Relaxed surfaces of Ru5Hf2Zr4Pd2Ag2 (I4/mmm)

Miller indices refer to the conventional cell with roughly a = 3.3 Å, c = 48.3 Å. A slab's termination, or an adsorbate's site, needn't be the most stable one. Unless it was free, the lattice is the bulk crystal's, which may come from another functional.

A (001) slab (2 Ag, 2 Hf, 2 Pd, 5 Ru and 4 Zr atoms), relaxed in RPBE:
15
Lattice="3.2982 0 0 0 3.2982 0 0 0 37.9349" pbc="T T F"
Ag 0 0 7.554
Pd 1.649 1.649 9.257
Zr 0 0 10.772
Ru 1.649 1.649 12.416
Zr 0 0 14.076
Ru 1.649 1.649 15.716
Hf 0 0 17.339
Ru 1.649 1.649 18.967
Hf 0 0 20.596
Ru 1.649 1.649 22.219
Zr 0 0 23.859
Ru 1.649 1.649 25.519
Zr 0 0 27.163
Pd 1.649 1.649 28.678
Ag 0 0 30.381

A (001) slab with H added as an adsorbate (8 Ag, 1 H, 8 Hf, 8 Pd, 20 Ru and 16 Zr atoms), relaxed in RPBE with the first 32 atoms held:
61
Lattice="6.5963 0 0 0 6.5963 0 0 0 37.9349" pbc="T T F"
Ag 0 0 6.304
Ag 3.298 0 6.304
Ag 0 3.298 6.304
Ag 3.298 3.298 6.304
Pd 1.649 1.649 8.007
Pd 4.947 1.649 8.007
Pd 1.649 4.947 8.007
Pd 4.947 4.947 8.007
Zr 0 0 9.522
Zr 3.298 0 9.522
Zr 0 3.298 9.522
Zr 3.298 3.298 9.522
Ru 1.649 1.649 11.166
Ru 4.947 1.649 11.166
Ru 1.649 4.947 11.166
Ru 4.947 4.947 11.166
Zr 0 0 12.826
Zr 3.298 0 12.826
Zr 0 3.298 12.826
Zr 3.298 3.298 12.826
Ru 1.649 1.649 14.466
Ru 4.947 1.649 14.466
Ru 1.649 4.947 14.466
Ru 4.947 4.947 14.466
Hf 0 0 16.089
Hf 3.298 0 16.089
Hf 0 3.298 16.089
Hf 3.298 3.298 16.089
Ru 1.649 1.649 17.717
Ru 4.947 1.649 17.717
Ru 1.649 4.947 17.717
Ru 4.947 4.947 17.717
Hf 0 -0.001 19.345
Hf 3.299 -0.001 19.345
Hf 0 3.298 19.345
Hf 3.298 3.298 19.345
Ru 1.649 1.647 20.973
Ru 4.947 1.647 20.971
Ru 1.649 4.945 20.969
Ru 4.947 4.946 20.974
Zr 3.299 3.295 22.611
Zr 6.595 3.295 22.611
Zr 3.299 6.593 22.61
Zr 6.595 6.593 22.61
Ru 1.649 1.645 24.291
Ru 4.947 1.643 24.268
Ru 1.649 4.944 24.268
Ru 4.947 4.935 24.267
Zr 0.008 3.288 25.914
Zr 3.29 3.288 25.914
Zr 3.3 6.59 25.904
Zr 6.594 6.59 25.904
Pd 4.947 1.646 27.404
Pd 1.649 4.936 27.422
Pd 4.947 4.943 27.377
Pd 1.649 1.57 27.529
Ag 3.355 3.363 29.118
Ag 6.54 3.363 29.118
H 1.649 0.815 29.162
Ag 3.43 6.535 29.154
Ag 6.464 6.535 29.154

A (001) slab with H added as an adsorbate (8 Ag, 1 H, 8 Hf, 8 Pd, 20 Ru and 16 Zr atoms), relaxed in RPBE with the first 32 atoms held:
61
Lattice="6.5963 0 0 0 6.5963 0 0 0 37.9349" pbc="T T F"
Ag 0 0 6.304
Ag 3.298 0 6.304
Ag 0 3.298 6.304
Ag 3.298 3.298 6.304
Pd 1.649 1.649 8.007
Pd 4.947 1.649 8.007
Pd 1.649 4.947 8.007
Pd 4.947 4.947 8.007
Zr 0 0 9.522
Zr 3.298 0 9.522
Zr 0 3.298 9.522
Zr 3.298 3.298 9.522
Ru 1.649 1.649 11.166
Ru 4.947 1.649 11.166
Ru 1.649 4.947 11.166
Ru 4.947 4.947 11.166
Zr 0 0 12.826
Zr 3.298 0 12.826
Zr 0 3.298 12.826
Zr 3.298 3.298 12.826
Ru 1.649 1.649 14.466
Ru 4.947 1.649 14.466
Ru 1.649 4.947 14.466
Ru 4.947 4.947 14.466
Hf 0 0 16.089
Hf 3.298 0 16.089
Hf 0 3.298 16.089
Hf 3.298 3.298 16.089
Ru 1.649 1.649 17.717
Ru 4.947 1.649 17.717
Ru 1.649 4.947 17.717
Ru 4.947 4.947 17.717
Hf 0 -0.001 19.345
Hf 3.298 0 19.346
Hf 0 3.298 19.345
Hf 3.299 3.298 19.345
Ru 1.649 1.649 20.977
Ru 4.948 1.649 20.97
Ru 1.65 4.946 20.97
Ru 4.947 4.948 20.973
Zr 0.001 3.298 22.61
Zr 3.3 3.298 22.61
Zr 0.001 6.594 22.61
Zr 3.3 6.595 22.611
Ru 1.651 1.647 24.298
Ru 4.949 1.647 24.269
Ru 1.652 4.945 24.269
Ru 4.951 4.943 24.268
Zr 0.005 3.293 25.911
Zr 3.301 3.297 25.907
Zr 0.001 6.594 25.907
Zr 3.304 6.59 25.91
Pd 4.957 1.647 27.413
Pd 1.651 4.938 27.413
Pd 4.949 4.946 27.389
Pd 1.684 1.614 27.521
Ag 3.352 3.375 29.132
Ag 6.538 3.357 29.12
Ag 6.52 6.542 29.132
H 1.997 1.301 29.204
Ag 3.388 6.507 29.151

A (001) slab with H added as an adsorbate (8 Ag, 1 H, 8 Hf, 8 Pd, 20 Ru and 16 Zr atoms), relaxed in RPBE with the first 32 atoms held:
61
Lattice="6.5963 0 0 0 6.5963 0 0 0 37.9349" pbc="T T F"
Ag 0 0 6.304
Ag 3.298 0 6.304
Ag 0 3.298 6.304
Ag 3.298 3.298 6.304
Pd 1.649 1.649 8.007
Pd 4.947 1.649 8.007
Pd 1.649 4.947 8.007
Pd 4.947 4.947 8.007
Zr 0 0 9.522
Zr 3.298 0 9.522
Zr 0 3.298 9.522
Zr 3.298 3.298 9.522
Ru 1.649 1.649 11.166
Ru 4.947 1.649 11.166
Ru 1.649 4.947 11.166
Ru 4.947 4.947 11.166
Zr 0 0 12.826
Zr 3.298 0 12.826
Zr 0 3.298 12.826
Zr 3.298 3.298 12.826
Ru 1.649 1.649 14.466
Ru 4.947 1.649 14.466
Ru 1.649 4.947 14.466
Ru 4.947 4.947 14.466
Hf 0 0 16.089
Hf 3.298 0 16.089
Hf 0 3.298 16.089
Hf 3.298 3.298 16.089
Ru 1.649 1.649 17.717
Ru 4.947 1.649 17.717
Ru 1.649 4.947 17.717
Ru 4.947 4.947 17.717
Hf 0 0 19.345
Hf 3.299 0 19.345
Hf 0 3.299 19.345
Hf 3.299 3.299 19.345
Ru 1.649 1.649 20.978
Ru 4.947 1.649 20.97
Ru 1.649 4.947 20.97
Ru 4.947 4.947 20.973
Zr 0 0 22.609
Zr 3.299 0 22.609
Zr 0 3.299 22.609
Zr 3.299 3.299 22.609
Ru 1.649 1.649 24.299
Ru 4.947 1.649 24.267
Ru 1.649 4.947 24.267
Ru 4.947 4.947 24.267
Zr 3.301 3.301 25.906
Zr 6.594 3.301 25.906
Zr 3.301 6.594 25.906
Zr 6.594 6.594 25.906
Pd 4.947 1.649 27.41
Pd 1.649 4.947 27.41
Pd 4.947 4.947 27.398
Pd 1.649 1.649 27.502
Ag 3.357 3.357 29.129
Ag 6.537 3.357 29.129
Ag 3.357 6.537 29.129
Ag 6.537 6.537 29.129
H 1.649 1.649 29.21

A (001) slab with OH added as an adsorbate (8 Ag, 1 H, 8 Hf, 1 O, 8 Pd, 20 Ru and 16 Zr atoms), relaxed in RPBE with the first 32 atoms held:
62
Lattice="6.5963 0 0 0 6.5963 0 0 0 37.9349" pbc="T T F"
Ag 0 0 6.304
Ag 3.298 0 6.304
Ag 0 3.298 6.304
Ag 3.298 3.298 6.304
Pd 1.649 1.649 8.007
Pd 4.947 1.649 8.007
Pd 1.649 4.947 8.007
Pd 4.947 4.947 8.007
Zr 0 0 9.522
Zr 3.298 0 9.522
Zr 0 3.298 9.522
Zr 3.298 3.298 9.522
Ru 1.649 1.649 11.166
Ru 4.947 1.649 11.166
Ru 1.649 4.947 11.166
Ru 4.947 4.947 11.166
Zr 0 0 12.826
Zr 3.298 0 12.826
Zr 0 3.298 12.826
Zr 3.298 3.298 12.826
Ru 1.649 1.649 14.466
Ru 4.947 1.649 14.466
Ru 1.649 4.947 14.466
Ru 4.947 4.947 14.466
Hf 0 0 16.089
Hf 3.298 0 16.089
Hf 0 3.298 16.089
Hf 3.298 3.298 16.089
Ru 1.649 1.649 17.717
Ru 4.947 1.649 17.717
Ru 1.649 4.947 17.717
Ru 4.947 4.947 17.717
Hf 0 0 19.346
Hf 3.298 0 19.348
Hf 0 3.298 19.346
Hf 3.298 3.298 19.348
Ru 1.65 1.649 20.972
Ru 4.947 1.649 20.973
Ru 1.649 4.947 20.97
Ru 4.947 4.947 20.97
Zr 0 0 22.616
Zr 3.298 0 22.625
Zr 0 3.298 22.616
Zr 3.298 3.298 22.625
Ru 1.652 1.649 24.271
Ru 4.944 1.649 24.273
Ru 1.652 4.947 24.265
Ru 4.945 4.947 24.267
Zr 6.596 3.301 25.923
Zr 6.596 6.593 25.923
Zr 3.299 0.004 25.95
Zr 3.299 3.294 25.95
Pd 1.58 1.649 27.434
Pd 5.019 1.649 27.438
Pd 1.66 4.947 27.432
Pd 4.939 4.947 27.446
Ag 3.294 0.047 29.104
Ag 3.294 3.251 29.104
Ag 6.594 0.024 29.25
Ag 6.594 3.274 29.25
O 0.177 4.947 30.765
H 5.988 4.947 31.338

A (001) slab with OH added as an adsorbate (8 Ag, 1 H, 8 Hf, 1 O, 8 Pd, 20 Ru and 16 Zr atoms), relaxed in RPBE with the first 32 atoms held:
62
Lattice="6.5963 0 0 0 6.5963 0 0 0 37.9349" pbc="T T F"
Ag 0 0 6.304
Ag 3.298 0 6.304
Ag 0 3.298 6.304
Ag 3.298 3.298 6.304
Pd 1.649 1.649 8.007
Pd 4.947 1.649 8.007
Pd 1.649 4.947 8.007
Pd 4.947 4.947 8.007
Zr 0 0 9.522
Zr 3.298 0 9.522
Zr 0 3.298 9.522
Zr 3.298 3.298 9.522
Ru 1.649 1.649 11.166
Ru 4.947 1.649 11.166
Ru 1.649 4.947 11.166
Ru 4.947 4.947 11.166
Zr 0 0 12.826
Zr 3.298 0 12.826
Zr 0 3.298 12.826
Zr 3.298 3.298 12.826
Ru 1.649 1.649 14.466
Ru 4.947 1.649 14.466
Ru 1.649 4.947 14.466
Ru 4.947 4.947 14.466
Hf 0 0 16.089
Hf 3.298 0 16.089
Hf 0 3.298 16.089
Hf 3.298 3.298 16.089
Ru 1.649 1.649 17.717
Ru 4.947 1.649 17.717
Ru 1.649 4.947 17.717
Ru 4.947 4.947 17.717
Hf 0 0 19.347
Hf 3.298 0 19.347
Hf 0 3.298 19.347
Hf 3.298 3.298 19.347
Ru 1.649 1.649 20.969
Ru 4.947 1.649 20.971
Ru 1.649 4.947 20.971
Ru 4.947 4.947 20.972
Zr 0.001 0.001 22.621
Zr 3.297 0.001 22.621
Zr 0.001 3.297 22.621
Zr 3.297 3.297 22.621
Ru 1.649 1.649 24.258
Ru 4.947 1.649 24.269
Ru 1.649 4.947 24.269
Ru 4.947 4.947 24.276
Zr 3.309 3.309 25.939
Zr 6.585 3.31 25.937
Zr 3.309 6.585 25.939
Zr 6.585 6.585 25.937
Pd 1.648 1.649 27.338
Pd 4.947 1.649 27.441
Pd 1.648 4.947 27.441
Pd 4.951 4.947 27.511
Ag 0.048 0.047 29.186
Ag 3.245 0.053 29.18
Ag 3.245 3.245 29.18
Ag 0.048 3.251 29.186
O 1.586 1.649 30.458
H 1.571 1.649 31.436
